Relaxed structures from a DFT study of these cases:
- RuO4 adsorbed on a full inhibitor layer of C6H6 (bound by C6H6 → C6H6*; 2.5 per nm²) on bare Ru(0001)
- the reaction RuO4 → RuO3* + O* at a full inhibitor layer of C6H6 (bound by C6H6 → C6H6*; 2.5 per nm²) on bare Ru(0001)
- RuO4 adsorbed on a full inhibitor layer of C6H6 (bound by C6H6 → C6H6*; 2.5 per nm²), less one molecule per cell, on bare Ru(0001)

They can include metastable forms and reference structures, such as a clean host or a free molecule. Learned potentials proposed many of the starting structures, and made any amorphous part.

A slab (C18H18O4Ru101), relaxed in r2SCAN+rVV10 with the first 50 atoms held:
141
Lattice="13.485 0 0 -6.7425 11.6784 0 0 0 22.5" pbc="T T F"
Ru 0 1.557 6
Ru 2.697 1.557 6
Ru 5.394 1.557 6
Ru 8.091 1.557 6
Ru 10.788 1.557 6
Ru -1.349 3.893 6
Ru 1.348 3.893 6
Ru 4.045 3.893 6
Ru 6.742 3.893 6
Ru 9.439 3.893 6
Ru -2.697 6.229 6
Ru 0 6.229 6
Ru 2.697 6.229 6
Ru 5.394 6.229 6
Ru 8.091 6.229 6
Ru -4.046 8.564 6
Ru -1.349 8.564 6
Ru 1.348 8.564 6
Ru 4.045 8.564 6
Ru 6.742 8.564 6
Ru -5.394 10.9 6
Ru -2.697 10.9 6
Ru 0 10.9 6
Ru 2.697 10.9 6
Ru 5.394 10.9 6
Ru 1.348 0.779 8.126
Ru 4.045 0.779 8.126
Ru 6.742 0.779 8.126
Ru 9.439 0.779 8.126
Ru 12.136 0.779 8.126
Ru 0 3.114 8.126
Ru 2.697 3.114 8.126
Ru 5.394 3.114 8.126
Ru 8.091 3.114 8.126
Ru 10.788 3.114 8.126
Ru -1.349 5.45 8.126
Ru 1.348 5.45 8.126
Ru 4.045 5.45 8.126
Ru 6.742 5.45 8.126
Ru 9.439 5.45 8.126
Ru -2.697 7.786 8.126
Ru 0 7.786 8.126
Ru 2.697 7.786 8.126
Ru 5.394 7.786 8.126
Ru 8.091 7.786 8.126
Ru -4.046 10.121 8.126
Ru -1.349 10.121 8.126
Ru 1.348 10.121 8.126
Ru 4.045 10.121 8.126
Ru 6.742 10.121 8.126
Ru 5.406 1.551 10.25
Ru 10.784 1.564 10.226
Ru -1.353 3.894 10.244
Ru 1.353 3.901 10.246
Ru 4.056 3.901 10.24
Ru 6.751 3.866 10.246
Ru 0.004 6.228 10.229
Ru 5.357 6.241 10.241
Ru 8.108 6.235 10.232
Ru 4.04 8.571 10.227
Ru 6.739 8.566 10.234
Ru -2.696 10.893 10.224
Ru 0.001 1.545 10.251
Ru 2.702 1.553 10.251
Ru 8.099 1.563 10.252
Ru 9.449 3.897 10.254
Ru -2.709 6.228 10.26
Ru 2.689 6.233 10.257
Ru -4.033 8.563 10.26
Ru -1.359 8.563 10.252
Ru 1.352 8.574 10.257
Ru -5.389 10.896 10.265
Ru 0 10.91 10.276
Ru 2.695 10.891 10.253
Ru 5.395 10.887 10.261
Ru 6.728 5.551 12.242
Ru 1.331 0.746 12.293
Ru 4.031 0.772 12.327
Ru 6.806 0.806 12.31
Ru 9.47 0.801 12.28
Ru 12.158 0.776 12.27
Ru 0.042 3.049 12.335
Ru 2.727 3.124 12.272
Ru 1.286 5.422 12.334
Ru 4.061 5.375 12.343
Ru -1.369 5.492 12.344
Ru -2.736 7.767 12.312
Ru 0.003 7.779 12.27
Ru 2.669 7.767 12.337
Ru 5.406 7.788 12.325
Ru 8.084 7.759 12.272
Ru -1.319 10.102 12.344
Ru 6.733 10.126 12.298
Ru 1.357 10.153 12.312
Ru 5.339 3.109 12.427
Ru 10.837 3.101 12.36
Ru 9.346 5.448 12.381
Ru -4.082 10.087 12.366
Ru 4.039 10.172 12.376
Ru 8.182 3.088 12.486
O 6.734 2.429 13.856
O 4.547 4.178 13.954
O 8.664 4.378 14.01
Ru 6.662 4.393 14.349
C -1.947 3.533 14.439
C 0.675 4.944 14.418
C -2.836 9.388 14.412
C 2.756 9.462 14.392
C 5.214 9.458 14.41
C -3.965 11.585 14.413
C 4.046 0.588 14.475
C -0.681 2.818 14.471
C 0.575 3.486 14.459
C -1.844 4.989 14.487
C -0.594 5.659 14.483
C 3.982 7.318 14.5
C 2.738 8.019 14.486
C 5.235 8.014 14.474
C -1.55 10.041 14.499
C -4.049 10.152 14.506
C 3.987 10.188 14.516
C -1.502 11.467 14.476
H 1.883 0.475 14.682
H -2.89 8.332 14.692
H 1.836 9.999 14.652
H 6.133 9.988 14.671
H 6.166 0.276 14.767
H -0.7 1.777 14.79
H 1.454 2.94 14.795
H -2.721 5.527 14.827
H 3.998 6.284 14.826
H -0.572 6.695 14.819
H 4.095 1.595 14.879
H 1.86 7.544 14.912
H 6.093 7.512 14.908
H -0.715 9.49 14.918
H -4.936 9.689 14.923
H 3.982 11.204 14.896
H 10.699 3.095 14.977
H 1.515 5.372 14.966
O 6.527 5.444 15.675
